Relaxed structures: Pna21 BeSiN2(010) on Fm-3m CaO(100)

1 cell of BeSiN2(010) on 2 of CaO(100), with [100] along [001]; the film is strained by +2.6% and −3.5% in the plane and +0.7% along its normal. The learned potential PET-MAD placed the film on the substrate, for up to three pairs of terminations. DFT then relaxed up to 6 Å on each side of the interface, with the rest of the substrate held and the rest of the film rigid, and the same atoms of each slab alone.

The interface (12 Be, 16 Ca, 24 N, 16 O and 12 Si atoms), relaxed in r2SCAN+rVV10:
80
Lattice="3.3892 3.3892 0 -3.3892 3.3892 0 0 0 48" pbc="T T F"
O -0.001 3.386 6.612
Ca -1.694 5.081 6.581
Ca 1.695 5.081 6.581
O -0.001 6.775 6.612
Ca -3.388 3.388 8.947
Ca 0.001 3.388 8.947
O 1.694 1.694 8.957
O 1.694 5.084 8.957
O 0 0 11.339
Ca -1.695 1.695 11.339
Ca 1.695 1.695 11.339
O 0 3.389 11.339
Ca 0 0 13.735
O -1.695 1.695 13.735
O 1.695 1.695 13.735
Ca 0 3.389 13.735
O 0 0 16.132
Ca -1.695 1.695 16.132
Ca 1.695 1.695 16.132
O 0 3.389 16.132
Ca 0 0 18.528
O -1.695 1.695 18.528
O 1.695 1.695 18.528
Ca 0 3.389 18.528
Ca -1.692 1.699 20.939
Ca 1.688 1.698 20.865
O -3.387 3.389 20.923
O -0.002 3.391 20.904
O 1.688 5.07 23.155
Ca -0.009 3.445 23.422
Ca 3.36 3.367 23.407
O -1.644 5.114 23.849
Si 1.211 1.666 25.527
N 0.031 2.87 25.596
N -2.77 3.441 25.628
Be -1.485 2.377 25.833
Be 0.164 3.882 26.947
N -1.119 5.163 26.912
Si 2.979 3.327 27.006
N 1.746 4.594 27.033
Be 1.284 1.626 28.436
N -2.819 3.424 28.441
Si -1.54 2.201 28.465
N 0.015 2.926 28.467
Be 2.984 3.315 29.892
Si 0.149 3.896 29.896
N 1.708 4.616 29.888
N -1.124 5.12 29.896
Si 1.271 1.629 31.321
Be -1.538 2.18 31.349
N 0.051 2.902 31.31
N -2.836 3.464 31.36
Si 2.968 3.316 32.796
Be 0.157 3.877 32.772
N 1.75 4.589 32.807
N -1.148 5.153 32.759
Be 1.287 1.615 34.229
Si -1.544 2.196 34.221
N 0.006 2.921 34.241
N -2.819 3.413 34.215
Be 2.985 3.308 35.671
Si 0.153 3.895 35.675
N 1.706 4.616 35.659
N -1.125 5.109 35.683
Si 1.271 1.629 37.101
Be -1.538 2.18 37.129
N 0.051 2.902 37.09
N -2.84 3.462 37.129
Si 2.963 3.318 38.549
Be 0.155 3.89 38.504
N -1.146 5.151 38.531
N 1.749 4.6 38.568
Si -1.543 2.197 40.01
N 0.011 2.896 40.032
N -2.827 3.408 39.988
Be 1.271 1.601 40.085
Be 2.756 3.261 41.223
Si 0.132 4.111 41.226
N 1.738 4.543 41.383
N -1.117 5.13 41.45

The strained slab of Pna21 BeSiN2(010) alone (12 Be, 24 N and 12 Si atoms), relaxed in r2SCAN+rVV10:
48
Lattice="3.3892 3.3892 0 -3.3892 3.3892 0 0 0 30.24" pbc="T T F"
N 0.035 2.901 7.162
N -2.768 3.441 7.223
Si 1.063 1.656 7.369
Be -1.488 2.411 7.381
Be 0.175 3.906 8.519
Si 2.969 3.331 8.602
N 1.747 4.612 8.63
N -1.12 5.164 8.578
Be 1.271 1.628 10.096
Si -1.546 2.21 10.068
N 0.013 2.931 10.08
N -2.831 3.43 10.055
Be 2.977 3.323 11.504
Si 0.146 3.901 11.509
N 1.702 4.625 11.498
N -1.128 5.126 11.52
Si 1.264 1.635 12.937
N 0.045 2.909 12.926
Be -1.545 2.187 12.965
N -2.843 3.47 12.976
Si 2.961 3.323 14.412
Be 0.15 3.884 14.388
N 1.743 4.596 14.423
N -1.154 5.16 14.375
Be 1.28 1.621 15.845
Si -1.55 2.203 15.837
N -2.826 3.42 15.83
N -0.001 2.928 15.857
Be 2.979 3.314 17.287
Si 0.147 3.902 17.291
N 1.699 4.622 17.274
N -1.132 5.115 17.299
Si 1.264 1.635 18.717
Be -1.545 2.187 18.745
N 0.045 2.909 18.706
N -2.846 3.469 18.745
Be 0.148 3.897 20.12
N -1.153 5.157 20.147
Si 2.957 3.325 20.165
N 1.742 4.607 20.184
Si -1.55 2.204 21.625
N 0.004 2.903 21.648
N -2.834 3.414 21.604
Be 1.264 1.608 21.701
Be 2.749 3.267 22.839
Si 0.126 4.117 22.842
N 1.731 4.549 22.999
N -1.124 5.136 23.066

The interface (12 Be, 16 Ca, 24 N, 16 O and 12 Si atoms), relaxed in r2SCAN+rVV10:
80
Lattice="3.3892 3.3892 0 -3.3892 3.3892 0 0 0 48" pbc="T T F"
O -0.001 3.386 6.626
Ca -1.694 5.081 6.595
Ca 1.695 5.081 6.595
O -0.001 6.775 6.626
O 1.694 1.694 8.971
Ca -3.388 3.388 8.961
Ca 0.001 3.388 8.961
O 1.694 5.084 8.971
O 0 0 11.353
Ca -1.695 1.695 11.353
Ca 1.695 1.695 11.353
O 0 3.389 11.353
Ca 0 0 13.749
O -1.695 1.695 13.749
O 1.695 1.695 13.749
Ca 0 3.389 13.749
O 0 0 16.146
Ca -1.695 1.695 16.146
Ca 1.695 1.695 16.146
O 0 3.389 16.146
Ca 0 0 18.542
O -1.695 1.695 18.542
O 1.695 1.695 18.542
Ca 0 3.389 18.542
Ca 1.691 1.704 20.883
O -0.005 3.394 20.932
O 0.002 6.775 20.919
Ca 1.692 5.082 20.953
O -1.672 1.69 23.177
Ca 0.035 0.038 23.423
Ca -0.05 3.404 23.408
O 1.645 1.665 23.833
Si 1.801 2.173 25.528
N 0.538 3.356 25.618
N -0.025 6.171 25.586
Be 1.035 4.954 25.782
N -1.746 4.487 26.898
Be 0.079 0.378 26.951
N -1.222 1.67 27.013
Si -0.513 3.23 26.975
Be 1.763 2.098 28.402
N 0.452 3.371 28.419
Si 1.182 4.926 28.458
N -0.038 6.197 28.454
Si 0.065 0.414 29.866
N -1.209 1.637 29.866
Be -0.497 3.226 29.881
N -1.77 4.53 29.877
Si 1.76 2.113 31.318
N 0.481 3.327 31.327
Be 1.203 4.915 31.315
N -0.077 6.223 31.302
Si -0.512 3.236 32.745
N -1.731 4.51 32.733
Be 0.068 0.398 32.773
N -1.23 1.682 32.784
Be 1.763 2.095 34.195
N 0.459 3.371 34.183
Si 1.185 4.923 34.219
N -0.033 6.196 34.23
Si 0.063 0.414 35.644
N -1.213 1.631 35.638
Be -0.496 3.222 35.653
N -1.777 4.528 35.664
Si 1.76 2.113 37.098
N 0.485 3.327 37.106
Be 1.203 4.915 37.094
N -0.077 6.223 37.082
Be 0.071 0.404 38.499
Si -0.512 3.229 38.515
N -1.726 4.503 38.509
N -1.239 1.673 38.55
Be 1.802 2.098 40.037
N 0.468 3.366 39.963
Si 1.19 4.916 40.012
N -0.034 6.185 40.008
Si 0.17 0.644 41.174
Be -0.68 3.242 41.221
N -1.143 1.653 41.363
N -1.676 4.474 41.433

The strained slab of Pna21 BeSiN2(010) alone (12 Be, 24 N and 12 Si atoms), relaxed in r2SCAN+rVV10:
48
Lattice="3.3892 3.3892 0 -3.3892 3.3892 0 0 0 30.24" pbc="T T F"
N 0.541 3.358 7.226
N 0.007 6.177 7.153
Si 1.852 2.343 7.405
Be 1.013 4.951 7.355
Be 0.091 0.416 8.554
N -1.233 1.679 8.63
Si -0.512 3.23 8.577
N -1.743 4.499 8.582
N 0.446 3.377 10.046
Be 1.757 2.107 10.082
Si 1.177 4.934 10.078
N -0.045 6.208 10.083
Si 0.056 0.423 11.497
N -1.218 1.646 11.494
Be -0.502 3.233 11.508
N -1.776 4.536 11.521
Be 1.196 4.925 12.948
N -0.084 6.233 12.936
Si 1.753 2.123 12.952
N 0.474 3.337 12.96
Be 0.062 0.409 14.406
N -1.237 1.692 14.417
Si -0.518 3.246 14.378
N -1.738 4.52 14.367
Be 1.757 2.105 15.829
N 0.452 3.382 15.816
Si 1.178 4.933 15.853
N -0.039 6.207 15.864
Si 0.056 0.424 17.278
N -1.219 1.642 17.271
Be -0.503 3.232 17.286
N -1.784 4.539 17.298
Si 1.753 2.123 18.732
N 0.478 3.337 18.74
Be 1.196 4.925 18.728
N -0.084 6.233 18.716
Be 0.065 0.415 20.132
Si -0.518 3.24 20.149
N -1.733 4.514 20.143
N -1.246 1.683 20.184
N 0.461 3.376 21.596
Si 1.183 4.926 21.646
N -0.041 6.196 21.642
Be 1.795 2.108 21.67
Si 0.163 0.654 22.808
Be -0.687 3.252 22.855
N -1.149 1.664 22.996
N -1.682 4.485 23.067
